Relaxed structures: Im-3m Fe(110) on Pm-3m SrZrO3(110)

4 cells of Fe(110) on 1 of SrZrO3(110), with [1-10] along [001]; the film is strained by +2.5% and +2.5% in the plane and −2.8% along its normal. The learned potential PET-MAD placed the film on the substrate, for up to three pairs of terminations. DFT then relaxed up to 6 Å on each side of the interface, with the rest of the substrate held and the rest of the film rigid, and the same atoms of each slab alone.

The interface (Fe24O21Sr7Zr7), relaxed in r2SCAN+rVV10:
59
Lattice="4.1398 0 0 0 5.8546 0 0 0 44.8" pbc="T T F"
O 2.075 4.827 6.955
O 0.002 2.68 7.664
Sr 0.002 0.119 7.812
Zr 2.072 3.133 7.867
O 2.071 1.164 9.026
O 2.069 4.005 9.627
Zr 2.07 0.033 10.704
O 0.001 5.761 10.745
Sr 0 3.079 10.91
O 2.07 1.464 12.22
O 2.07 4.391 12.22
Sr 0 0 13.684
O 0 2.927 13.684
Zr 2.07 2.927 13.684
O 2.07 1.464 15.148
O 2.07 4.391 15.148
O 0 0 16.611
Zr 2.07 0 16.611
Sr 0 2.927 16.611
O 2.07 1.464 18.075
O 2.07 4.391 18.075
Sr 0 0 19.539
O 0 2.927 19.539
Zr 2.07 2.927 19.539
O 2.07 1.464 21.002
O 2.07 4.391 21.002
O 0.001 0.019 22.443
Sr 0.001 3.007 22.424
Zr 2.072 5.84 22.464
O 2.071 4.134 23.702
O 2.07 1.069 24.242
O 0.001 2.867 24.981
Sr 0.008 5.665 25.145
Zr 2.069 2.844 25.337
O 2.038 4.578 26.588
Fe 2.229 0.275 27.961
Fe 0.149 1.738 28.048
Fe 2.233 3.163 28.107
Fe 0.198 4.616 28.086
Fe 0.184 0.244 30.005
Fe 2.255 1.683 30.002
Fe 0.183 3.163 30.031
Fe 2.259 4.653 30.032
Fe 2.263 0.246 32.003
Fe 0.195 1.698 31.991
Fe 2.262 3.161 31.993
Fe 0.193 4.635 31.998
Fe 0.196 0.24 33.955
Fe 2.266 1.704 33.955
Fe 0.196 3.168 33.955
Fe 2.266 4.631 33.955
Fe 2.266 0.24 35.917
Fe 0.196 1.704 35.917
Fe 2.266 3.168 35.917
Fe 0.196 4.631 35.917
Fe 0.196 0.24 37.88
Fe 2.266 1.704 37.88
Fe 0.196 3.168 37.88
Fe 2.266 4.631 37.88

The strained slab of Im-3m Fe(110) alone (Fe24), relaxed in r2SCAN+rVV10:
24
Lattice="4.1398 0 0 0 5.8546 0 0 0 23.04" pbc="T T F"
Fe 2.252 0.257 6.647
Fe 0.182 1.721 6.647
Fe 2.252 3.185 6.647
Fe 0.182 4.648 6.647
Fe 0.182 0.257 8.566
Fe 2.252 1.721 8.566
Fe 0.182 3.185 8.566
Fe 2.252 4.648 8.566
Fe 2.252 0.257 10.547
Fe 0.182 1.721 10.547
Fe 2.252 3.185 10.547
Fe 0.182 4.648 10.547
Fe 0.182 0.257 12.501
Fe 2.252 1.721 12.501
Fe 0.182 3.185 12.501
Fe 2.252 4.648 12.501
Fe 2.252 0.257 14.464
Fe 0.182 1.721 14.464
Fe 2.252 3.185 14.464
Fe 0.182 4.648 14.464
Fe 0.182 0.257 16.426
Fe 2.252 1.721 16.426
Fe 0.182 3.185 16.426
Fe 2.252 4.648 16.426
